Relaxed structures: Ra2CuPoO6

In Ra2CuPoO6, one Po atom in 4 was replaced by Se, Br or Sb. All runs used one cell of 40 atoms, in which the atoms and the lattice relaxed.

Ra2CuPoO6 (Fm-3m), relaxed in r2SCAN:
{"group": "Fm-3m", "cell": {"a": 8.377}, "sites": [["Cu", "4a", 0, 0, 0], ["O", "24e", 0, 0, 0.248], ["Po", "4b", 0, 0, 0.5], ["Ra", "8c", 0.25, 0.25, 0.25]]}

Ra2CuPoO6 (Fm-3m), relaxed in PBEsol:
{"group": "Fm-3m", "cell": {"a": 8.323}, "sites": [["Cu", "4a", 0, 0, 0], ["O", "24e", 0, 0, 0.2444], ["Po", "4b", 0, 0, 0.5], ["Ra", "8c", 0.25, 0.25, 0.25]]}

Se substituting for Po in Ra2CuPoO6 (Fm-3m), 1 in 4, relaxed in r2SCAN:
{"group": "Pm-3m", "cell": {"a": 8.323}, "sites": [["Cu", "1b", 0.5, 0.5, 0.5], ["Cu", "3d", 0, 0, 0.5], ["O", "6e", 0, 0, 0.22], ["O", "6f", 0.2527, 0.5, 0.5], ["O", "12h", 0, 0.2413, 0.5], ["Po", "3c", 0, 0.5, 0.5], ["Ra", "8g", 0.2437, 0.2437, 0.2437], ["Se", "1a", 0, 0, 0]]}

Se substituting for Po in Ra2CuPoO6 (Fm-3m), 1 in 4, relaxed in PBEsol:
{"group": "Pm-3m", "cell": {"a": 8.274}, "sites": [["Cu", "1b", 0.5, 0.5, 0.5], ["Cu", "3d", 0, 0, 0.5], ["O", "6e", 0, 0, 0.2222], ["O", "6f", 0.2564, 0.5, 0.5], ["O", "12h", 0, 0.2382, 0.5], ["Po", "3c", 0, 0.5, 0.5], ["Ra", "8g", 0.2439, 0.2439, 0.2439], ["Se", "1a", 0, 0, 0]]}

Br substituting for Po in Ra2CuPoO6 (Fm-3m), 1 in 4, relaxed in r2SCAN:
{"group": "Pm-3m", "cell": {"a": 8.338}, "sites": [["Br", "1a", 0, 0, 0], ["Cu", "1b", 0.5, 0.5, 0.5], ["Cu", "3d", 0, 0, 0.5], ["O", "6e", 0, 0, 0.2189], ["O", "6f", 0.2538, 0.5, 0.5], ["O", "12h", 0, 0.2396, 0.5], ["Po", "3c", 0, 0.5, 0.5], ["Ra", "8g", 0.2451, 0.2451, 0.2451]]}

Br substituting for Po in Ra2CuPoO6 (Fm-3m), 1 in 4, relaxed in PBEsol:
{"group": "Pm-3m", "cell": {"a": 8.285}, "sites": [["Br", "1a", 0, 0, 0], ["Cu", "1b", 0.5, 0.5, 0.5], ["Cu", "3d", 0, 0, 0.5], ["O", "6e", 0, 0, 0.2223], ["O", "6f", 0.2563, 0.5, 0.5], ["O", "12h", 0, 0.2378, 0.5], ["Po", "3c", 0, 0.5, 0.5], ["Ra", "8g", 0.2449, 0.2449, 0.2449]]}

Sb substituting for Po in Ra2CuPoO6 (Fm-3m), 1 in 4, relaxed in r2SCAN:
{"group": "Pm-3m", "cell": {"a": 8.338}, "sites": [["Cu", "1b", 0.5, 0.5, 0.5], ["Cu", "3d", 0, 0, 0.5], ["O", "6e", 0, 0, 0.2429], ["O", "6f", 0.2518, 0.5, 0.5], ["O", "12h", 0, 0.2474, 0.5], ["Po", "3c", 0, 0.5, 0.5], ["Ra", "8g", 0.2471, 0.2471, 0.2471], ["Sb", "1a", 0, 0, 0]]}

Sb substituting for Po in Ra2CuPoO6 (Fm-3m), 1 in 4, relaxed in PBEsol:
{"group": "Pm-3m", "cell": {"a": 8.288}, "sites": [["Cu", "1b", 0.5, 0.5, 0.5], ["Cu", "3d", 0, 0, 0.5], ["O", "6e", 0, 0, 0.245], ["O", "6f", 0.2552, 0.5, 0.5], ["O", "12h", 0, 0.2437, 0.5], ["Po", "3c", 0, 0.5, 0.5], ["Ra", "8g", 0.2473, 0.2473, 0.2473], ["Sb", "1a", 0, 0, 0]]}
